Computed properties of V2CO (P63/mmc)

V2CO was modelled from V2CS (P63/mmc; itself a constructed crystal) by replacing S by O.

How was it computed?
Structure relaxed by r2SCAN in our DFT code. Relaxed separately: the hybrid HSE06 (our DFT code) and PBEsol (our DFT code).

Computing times, on virtual CPUs of a shared AMD EPYC server
Method | k-points | One run
r2SCAN (our DFT code) | 13×13×3 | 16 s on 1 CPU
r2SCAN (VASP) | 13×13×3 | not given
PBEsol (our DFT code) | 13×13×3 | 9.7 s on 1 CPU
MS-PBEl (VASP) | 13×13×3 | not given
HSE06 (our DFT code) | 11×11×3 | 42 s on 2 CPUs
RPA@r2SCAN (VASP) | n/a | not given
PBEsol+DMFT (w2dynamics) | 20×20×6 | not given
One run is the wall time to compute the 8-atom cell from scratch, at fixed geometry with those k-points, plus any analysis of its bands, orbitals and charges, which differs between methods. The RPA's time for a cell covers about twenty starts of its program, on the primitive cell and several k-meshes, which count as one run. DMFT's k-points and times are for primitive cells, which can have fewer atoms, and one run covers its bands and all the iterations of its loop.

The formation energy's elemental references include diamond-cubic C. HSE06 tends to make a metal's bands too wide and its moments too large, so a GGA is often nearer to measurement. The density of states is a broadened average over interpolated bands, and can be 20% or more from the value at the Fermi level itself.

Where are the atoms?
The crystal is hexagonal, P63/mmc (No. 194), with a = 2.939 Å, c = 9.767 Å. Its sites are C 2a (0, 0, 0); O 2c (1/3, 2/3, 1/4); V 4f (2/3, 1/3, 0.106).

What is known of its stability?
At 0 K, PBEsol finds no imaginary vibration at the zone centre, though the machine-learned potential PET-MAD-S 1.6 finds it unstable, with imaginary vibration in a supercell of 32 atoms (down to 174i cm⁻¹). The RPA's numerical error is about 5 meV per atom in a crystal with a clear gap and 15 in one without, or at times three times that, so it doesn't resolve smaller differences. In RPA@r2SCAN (VASP), at the r2SCAN geometry, this crystal's formation energy from the elements is −1.272 eV/atom.

What does the calculation predict?
Formation energy (eV/atom): r2SCAN gives −1.358, HSE06 gives −1.256, PBEsol gives −1.279
Volume per atom (Å³): r2SCAN gives 9.14, HSE06 gives 8.96, PBEsol gives 8.97
Bulk modulus (GPa): r2SCAN gives 271, HSE06 gives 285, PBEsol gives 273
Density of states at E_F (states/eV per atom): r2SCAN gives 0.56, HSE06 gives 0.33, PBEsol gives 0.63
Shear modulus (GPa): r2SCAN gives 113, PBEsol gives 116
Debye temperature from elasticity (K): r2SCAN gives 698, PBEsol gives 704

It has no band gap in r2SCAN, and the states at the Fermi level are mainly V d. It has none in HSE06 either. The machine-learned potential PET-MAD-S 1.6 disagrees on the shear modulus, giving 79 GPa. Dynamical mean-field theory (PBEsol+DMFT in w2dynamics; U = 5.8 eV and J = 0.64 eV on V d; a static U of 8 eV on O p) describes the paramagnet at 600 K. Such results depend on U and J, and some true Mott insulators stay metals. The paramagnet is a Fermi liquid. It has a mass enhancement of 1.3 and no large unscreened d moment.